Relaxed structures from a DFT study of NH2 adsorbed on Mo(111)

They can include metastable forms and reference structures, such as a clean host or a free molecule. Learned potentials proposed many of the starting structures, and made any amorphous part.

A slab (H2Mo84N), relaxed in rev-vdW-DF2 with the first 42 atoms held:
87
Lattice="11.7814 0 0 -5.8907 10.203 0 0 0 25" pbc="T T F"
Mo 9.257 0.486 6
Mo 1.683 1.943 6
Mo 5.891 3.401 6
Mo -1.683 4.859 6
Mo 2.525 6.316 6
Mo 6.732 7.774 6
Mo -0.841 9.231 6
Mo 6.732 0.972 6.909
Mo -0.841 2.429 6.909
Mo 3.366 3.887 6.909
Mo 7.574 5.344 6.909
Mo 0 6.802 6.909
Mo 4.208 8.26 6.909
Mo -3.366 9.717 6.909
Mo 0 0 7.818
Mo 4.208 1.458 7.818
Mo 8.415 2.915 7.818
Mo 0.842 4.373 7.818
Mo 5.049 5.83 7.818
Mo -2.525 7.288 7.818
Mo 1.683 8.745 7.818
Mo 9.257 0.486 8.727
Mo 1.683 1.943 8.727
Mo 5.891 3.401 8.727
Mo -1.683 4.859 8.727
Mo 2.525 6.316 8.727
Mo 6.732 7.774 8.727
Mo -0.841 9.231 8.727
Mo 6.732 0.972 9.636
Mo -0.841 2.429 9.636
Mo 3.366 3.887 9.636
Mo 7.574 5.344 9.636
Mo 0 6.802 9.636
Mo 4.208 8.26 9.636
Mo -3.366 9.717 9.636
Mo 0 0 10.545
Mo 4.208 1.458 10.545
Mo 8.415 2.915 10.545
Mo 0.842 4.373 10.545
Mo 5.049 5.83 10.545
Mo -2.525 7.288 10.545
Mo 1.683 8.745 10.545
Mo 9.256 0.488 11.462
Mo 1.682 1.944 11.465
Mo 5.89 3.405 11.466
Mo -1.686 4.864 11.465
Mo 2.527 6.316 11.466
Mo 6.734 7.773 11.467
Mo -0.841 9.23 11.467
Mo 6.736 0.973 12.4
Mo -0.85 2.425 12.397
Mo 3.366 3.884 12.398
Mo 7.566 5.352 12.367
Mo -0.004 6.798 12.395
Mo 4.21 8.25 12.395
Mo -3.369 9.711 12.399
Mo 11.778 0.002 13.289
Mo 4.208 1.453 13.292
Mo 8.403 2.932 13.29
Mo 0.836 4.365 13.291
Mo 5.063 5.83 13.305
Mo -2.544 7.278 13.304
Mo 1.676 8.743 13.286
Mo 9.253 0.471 14.272
Mo 1.677 1.943 14.286
Mo 5.902 3.412 14.27
Mo -1.711 4.854 14.259
Mo 2.525 6.309 14.29
Mo 6.732 7.755 14.302
Mo -0.854 9.222 14.286
Mo 6.748 0.986 15.023
Mo -0.876 2.43 15.024
Mo 3.371 3.874 15.021
Mo -0.011 6.784 15.016
Mo 4.2 8.261 15.021
Mo -3.378 9.722 15.024
Mo 7.574 5.326 15.113
Mo 4.198 1.452 15.738
Mo 0.835 4.374 15.736
Mo 1.674 8.738 15.734
Mo 5.88 10.202 15.738
Mo 8.419 2.89 15.808
Mo 4.961 5.852 15.76
Mo -2.488 7.355 15.759
N 7.91 4.505 17.137
H 7.098 4.386 17.75
H 8.676 4.891 17.7

A slab (H2Mo84N), relaxed in rev-vdW-DF2 with the first 42 atoms held:
87
Lattice="11.7814 0 0 -5.8907 10.203 0 0 0 25" pbc="T T F"
Mo 9.257 0.486 6
Mo 1.683 1.943 6
Mo 5.891 3.401 6
Mo -1.683 4.859 6
Mo 2.525 6.316 6
Mo 6.732 7.774 6
Mo -0.841 9.231 6
Mo 6.732 0.972 6.909
Mo -0.841 2.429 6.909
Mo 3.366 3.887 6.909
Mo 7.574 5.344 6.909
Mo 0 6.802 6.909
Mo 4.208 8.26 6.909
Mo -3.366 9.717 6.909
Mo 0 0 7.818
Mo 4.208 1.458 7.818
Mo 8.415 2.915 7.818
Mo 0.842 4.373 7.818
Mo 5.049 5.83 7.818
Mo -2.525 7.288 7.818
Mo 1.683 8.745 7.818
Mo 9.257 0.486 8.727
Mo 1.683 1.943 8.727
Mo 5.891 3.401 8.727
Mo -1.683 4.859 8.727
Mo 2.525 6.316 8.727
Mo 6.732 7.774 8.727
Mo -0.841 9.231 8.727
Mo 6.732 0.972 9.636
Mo -0.841 2.429 9.636
Mo 3.366 3.887 9.636
Mo 7.574 5.344 9.636
Mo 0 6.802 9.636
Mo 4.208 8.26 9.636
Mo -3.366 9.717 9.636
Mo 0 0 10.545
Mo 4.208 1.458 10.545
Mo 8.415 2.915 10.545
Mo 0.842 4.373 10.545
Mo 5.049 5.83 10.545
Mo -2.525 7.288 10.545
Mo 1.683 8.745 10.545
Mo 9.256 0.487 11.465
Mo 1.682 1.947 11.466
Mo 5.888 3.406 11.465
Mo -1.681 4.859 11.466
Mo 2.526 6.315 11.467
Mo 6.733 7.773 11.467
Mo -0.843 9.233 11.463
Mo 6.724 0.968 12.397
Mo -0.841 2.427 12.397
Mo 3.358 3.894 12.367
Mo 7.57 5.34 12.395
Mo 0.002 6.792 12.395
Mo 4.204 8.254 12.399
Mo -3.362 9.719 12.4
Mo 4.196 1.475 13.29
Mo 8.409 2.907 13.291
Mo 0.855 4.373 13.305
Mo 5.03 5.82 13.305
Mo -2.532 7.285 13.286
Mo 1.679 8.748 13.289
Mo 5.891 10.198 13.292
Mo 9.251 0.486 14.287
Mo 1.694 1.954 14.269
Mo 5.863 3.396 14.259
Mo -1.683 4.852 14.29
Mo 2.524 6.298 14.302
Mo 6.719 7.764 14.286
Mo -0.845 9.216 14.272
Mo 6.698 0.973 15.024
Mo -0.836 2.417 15.021
Mo 7.563 5.326 15.016
Mo -0.008 6.803 15.021
Mo 4.196 8.264 15.024
Mo -3.35 9.731 15.022
Mo 3.365 3.868 15.113
Mo 8.408 2.916 15.736
Mo -2.534 7.281 15.735
Mo 1.672 8.744 15.738
Mo 5.881 10.198 15.738
Mo 4.211 1.433 15.808
Mo 0.753 4.394 15.76
Mo 5.086 5.897 15.759
N 3.691 3.043 17.136
H 2.871 2.915 17.738
H 4.445 3.434 17.71
